Relaxed structures: Pmc21 AlGaN2(100) [wurtzite (11-20)] on R-3c Cr2O3(01-12)

1 cell of AlGaN2(100) on 1 of Cr2O3(01-12), with [001] along [2-1-10]; the film is strained by −1.3% and −2.8% in the plane and +1.4% along its normal. The learned potential PET-MAD placed the film on the substrate, for up to three pairs of terminations. DFT then relaxed up to 6 Å on each side of the interface, with the rest of the substrate held and the rest of the film rigid, and the same atoms of each slab alone.

The interface (12 Al, 20 Cr, 12 Ga, 24 N and 30 O atoms), relaxed in r2SCAN+rVV10:
98
Lattice="4.943 0 0 0 5.364 0 0 0 50.4" pbc="T T F"
O 1.731 1.158 7.346
O 0.745 3.84 7.346
Cr 0.157 0.255 7.764
Cr 2.318 2.937 7.765
O 3.984 1.758 8.322
O 3.434 4.441 8.322
Cr 2.506 0.574 9.136
Cr 4.911 3.255 9.135
O 1.702 2.498 9.578
O 0.773 5.18 9.577
O 3.235 0.728 10.916
O 4.181 3.41 10.915
Cr 2.47 2.636 11.311
Cr 0.002 5.317 11.31
O 0.951 1.416 12.068
O 1.52 4.098 12.068
Cr 2.471 0.296 12.772
Cr 0 2.978 12.772
O 3.232 2.116 13.183
O 4.183 4.798 13.183
O 1.711 0.311 14.578
O 0.76 2.993 14.578
Cr 2.471 2.131 14.989
Cr 0 4.813 14.989
O 3.992 1.011 15.693
O 3.422 3.693 15.693
Cr 0 2.573 16.397
Cr 2.471 5.255 16.397
O 1.711 1.712 16.808
O 0.76 4.394 16.808
O 4.183 2.588 18.203
O 3.232 5.27 18.203
Cr 2.471 1.727 18.614
Cr 0 4.409 18.614
O 0.95 0.613 19.316
O 1.522 3.296 19.317
Cr 0.009 2.18 20.016
Cr 2.465 4.863 20.02
O 3.243 1.31 20.425
O 4.172 3.995 20.416
O 0.769 2.215 21.821
O 1.708 4.906 21.836
Cr 2.502 1.333 22.225
Cr 4.92 4.04 22.212
O 3.422 2.897 22.946
O 3.998 0.214 22.996
Cr 0.054 1.785 23.657
Cr 2.42 4.446 23.701
O 0.614 3.741 24.039
O 1.85 0.992 24.069
N 2.767 3.69 25.549
Al 2.027 1.928 25.634
N 0.144 1.888 25.68
Al 4.607 3.644 25.654
Ga 2.106 4.569 27.146
Ga 4.528 0.986 27.211
N 2.605 1.056 27.183
N 0.179 4.522 27.197
N 0.214 1.908 28.79
Al 2.076 1.896 28.779
N 2.694 3.661 28.759
Al 4.561 3.67 28.779
N 2.622 1.049 30.366
Ga 4.553 1.007 30.374
N 0.151 4.521 30.366
Ga 2.083 4.561 30.358
N 0.221 1.913 31.957
Al 2.085 1.892 31.958
N 2.69 3.66 31.958
Al 4.555 3.682 31.957
N 2.619 1.046 33.551
Ga 4.551 1.011 33.55
N 0.148 4.528 33.55
Ga 2.08 4.562 33.551
N 0.221 1.913 35.143
Al 2.085 1.892 35.144
N 2.69 3.66 35.144
Al 4.555 3.682 35.143
N 2.619 1.046 36.737
Ga 4.551 1.011 36.736
N 0.148 4.528 36.736
Ga 2.08 4.562 36.737
N 0.214 1.917 38.323
Al 2.08 1.892 38.324
N 2.686 3.656 38.324
Al 4.551 3.68 38.324
Ga 4.55 1.004 39.896
N 2.617 1.058 39.921
N 0.145 4.514 39.921
Ga 2.079 4.569 39.897
N 0.221 1.911 41.508
Al 2.082 1.909 41.537
N 2.691 3.661 41.508
Al 4.552 3.662 41.537
Ga 4.438 0.848 42.91
Ga 1.966 4.723 42.911
N 2.634 1.072 43.095
N 0.162 4.499 43.094

The strained slab of Pmc21 AlGaN2(100) [wurtzite (11-20)] alone (12 Al, 12 Ga and 24 N atoms), relaxed in r2SCAN+rVV10:
48
Lattice="4.943 0 0 0 5.364 0 0 0 30.72" pbc="T T F"
N 0.236 1.899 6.583
N 2.708 3.702 6.583
Al 1.994 2.07 6.802
Al 4.465 3.531 6.802
Ga 4.569 1.012 8.162
N 2.637 1.066 8.217
N 0.166 4.535 8.217
Ga 2.097 4.589 8.162
N 0.221 1.921 9.796
Al 2.088 1.912 9.819
N 2.692 3.68 9.796
Al 4.559 3.689 9.819
Ga 4.559 1.026 11.391
N 2.628 1.063 11.399
N 0.156 4.539 11.399
Ga 2.087 4.576 11.391
N 0.224 1.928 12.986
Al 2.088 1.906 12.987
N 2.693 3.675 12.987
Al 4.558 3.696 12.986
Ga 4.553 1.025 14.579
N 2.621 1.06 14.58
N 0.151 4.542 14.579
Ga 2.083 4.577 14.58
N 0.224 1.928 16.172
Al 2.088 1.906 16.173
N 2.693 3.675 16.173
Al 4.558 3.696 16.172
Ga 4.553 1.025 17.765
N 2.621 1.06 17.766
N 0.151 4.542 17.765
Ga 2.083 4.577 17.766
N 0.217 1.931 19.352
Al 2.083 1.906 19.353
N 2.688 3.67 19.353
Al 4.554 3.694 19.353
Ga 4.553 1.018 20.925
Ga 2.081 4.583 20.926
N 2.619 1.072 20.951
N 0.147 4.528 20.95
N 0.224 1.925 22.537
N 2.694 3.675 22.537
Al 2.085 1.924 22.566
Al 4.555 3.676 22.566
Ga 4.44 0.862 23.939
Ga 1.969 4.737 23.94
N 2.637 1.086 24.124
N 0.165 4.513 24.123

The interface (12 Al, 20 Cr, 12 Ga, 24 N and 30 O atoms), relaxed in r2SCAN+rVV10:
98
Lattice="4.943 0 0 0 5.364 0 0 0 50.4" pbc="T T F"
O 1.731 1.158 7.301
O 0.745 3.84 7.301
Cr 0.157 0.255 7.719
Cr 2.318 2.937 7.72
O 3.984 1.758 8.277
O 3.434 4.441 8.277
Cr 2.506 0.574 9.091
Cr 4.911 3.255 9.09
O 1.702 2.498 9.532
O 0.773 5.18 9.532
O 3.235 0.728 10.871
O 4.181 3.41 10.87
Cr 2.47 2.636 11.266
Cr 0.002 5.317 11.264
O 0.951 1.416 12.023
O 1.52 4.098 12.023
Cr 2.471 0.296 12.727
Cr 0 2.978 12.727
O 3.232 2.116 13.138
O 4.183 4.798 13.138
O 1.711 0.311 14.533
O 0.76 2.993 14.533
Cr 2.471 2.131 14.944
Cr 0 4.813 14.944
O 3.992 1.011 15.648
O 3.422 3.693 15.648
Cr 0 2.573 16.352
Cr 2.471 5.255 16.352
O 1.711 1.712 16.763
O 0.76 4.394 16.763
O 4.183 2.588 18.158
O 3.232 5.27 18.158
Cr 2.471 1.727 18.569
Cr 0 4.409 18.569
O 0.95 0.611 19.273
O 1.522 3.294 19.273
Cr 0.007 2.177 19.972
Cr 2.466 4.861 19.975
O 3.244 1.308 20.381
O 4.171 3.993 20.372
O 0.762 2.201 21.78
O 1.717 4.894 21.793
Cr 2.502 1.329 22.184
Cr 4.923 4.032 22.168
O 3.422 2.89 22.929
O 4.003 0.209 22.962
Cr 0.055 1.78 23.624
Cr 2.426 4.448 23.66
O 1.823 0.964 24.002
O 0.656 3.704 23.963
Ga 2.055 1.956 25.641
N 2.727 3.789 25.577
N 0.113 1.859 25.677
Ga 4.611 3.692 25.664
N 2.704 1.012 27.183
Al 4.561 1.013 27.201
N 0.272 4.635 27.196
Al 2.129 4.617 27.157
N 0.172 1.866 28.789
Ga 2.1 1.912 28.779
Ga 4.583 3.713 28.778
N 2.652 3.764 28.763
N 2.716 1.004 30.366
Al 4.58 1.025 30.372
N 0.246 4.625 30.365
Al 2.111 4.602 30.36
N 0.177 1.874 31.956
Ga 2.109 1.909 31.957
Ga 4.58 3.721 31.956
N 2.647 3.757 31.957
Al 4.584 1.028 33.549
N 0.25 4.624 33.549
Al 2.114 4.602 33.55
N 2.719 1.007 33.55
N 0.177 1.874 35.142
Ga 2.109 1.909 35.143
Ga 4.58 3.721 35.142
N 2.647 3.757 35.143
N 2.719 1.007 36.736
Al 4.584 1.028 36.735
N 0.25 4.624 36.735
Al 2.114 4.602 36.736
N 0.184 1.871 38.321
Ga 2.116 1.911 38.327
Ga 4.588 3.72 38.326
N 2.656 3.759 38.322
N 2.716 1.012 39.923
Al 4.585 1.021 39.897
N 0.245 4.618 39.923
Al 2.114 4.607 39.898
N 0.193 1.873 41.498
N 2.665 3.757 41.499
Ga 2.124 1.918 41.553
Ga 4.595 3.711 41.554
Al 4.495 0.865 42.901
Al 2.025 4.765 42.904
N 2.74 1.029 43.126
N 0.269 4.601 43.126

The strained slab of Pmc21 AlGaN2(100) [wurtzite (11-20)] alone (12 Al, 12 Ga and 24 N atoms), relaxed in r2SCAN+rVV10:
48
Lattice="4.943 0 0 0 5.364 0 0 0 30.72" pbc="T T F"
N 0.204 1.869 6.594
N 2.676 3.784 6.594
Ga 2.014 2.067 6.76
Ga 4.485 3.587 6.76
Al 4.595 1.027 8.148
Al 2.123 4.627 8.148
N 2.735 1.015 8.18
N 0.264 4.639 8.179
N 0.183 1.875 9.772
Ga 2.115 1.926 9.784
Ga 4.587 3.728 9.784
N 2.655 3.779 9.772
N 2.727 1.015 11.367
Al 4.591 1.039 11.363
N 0.255 4.639 11.366
Al 2.12 4.615 11.363
N 0.186 1.886 12.954
Ga 2.119 1.921 12.955
Ga 4.589 3.733 12.954
N 2.657 3.769 12.955
N 2.728 1.019 14.548
Al 4.593 1.04 14.547
N 0.259 4.636 14.547
Al 2.123 4.614 14.548
N 0.186 1.886 16.14
Ga 2.119 1.921 16.141
Ga 4.589 3.733 16.14
N 2.657 3.769 16.141
N 2.728 1.019 17.734
Al 4.593 1.04 17.733
N 0.259 4.636 17.733
Al 2.123 4.614 17.734
N 0.194 1.883 19.319
Ga 2.126 1.923 19.325
Ga 4.597 3.732 19.324
N 2.666 3.771 19.32
N 2.725 1.024 20.921
Al 4.594 1.034 20.895
N 0.255 4.63 20.921
Al 2.124 4.62 20.896
N 0.202 1.885 22.496
N 2.674 3.769 22.497
Ga 2.133 1.93 22.551
Ga 4.604 3.723 22.552
Al 4.504 0.877 23.9
Al 2.034 4.777 23.902
N 2.749 1.041 24.124
N 0.278 4.613 24.124
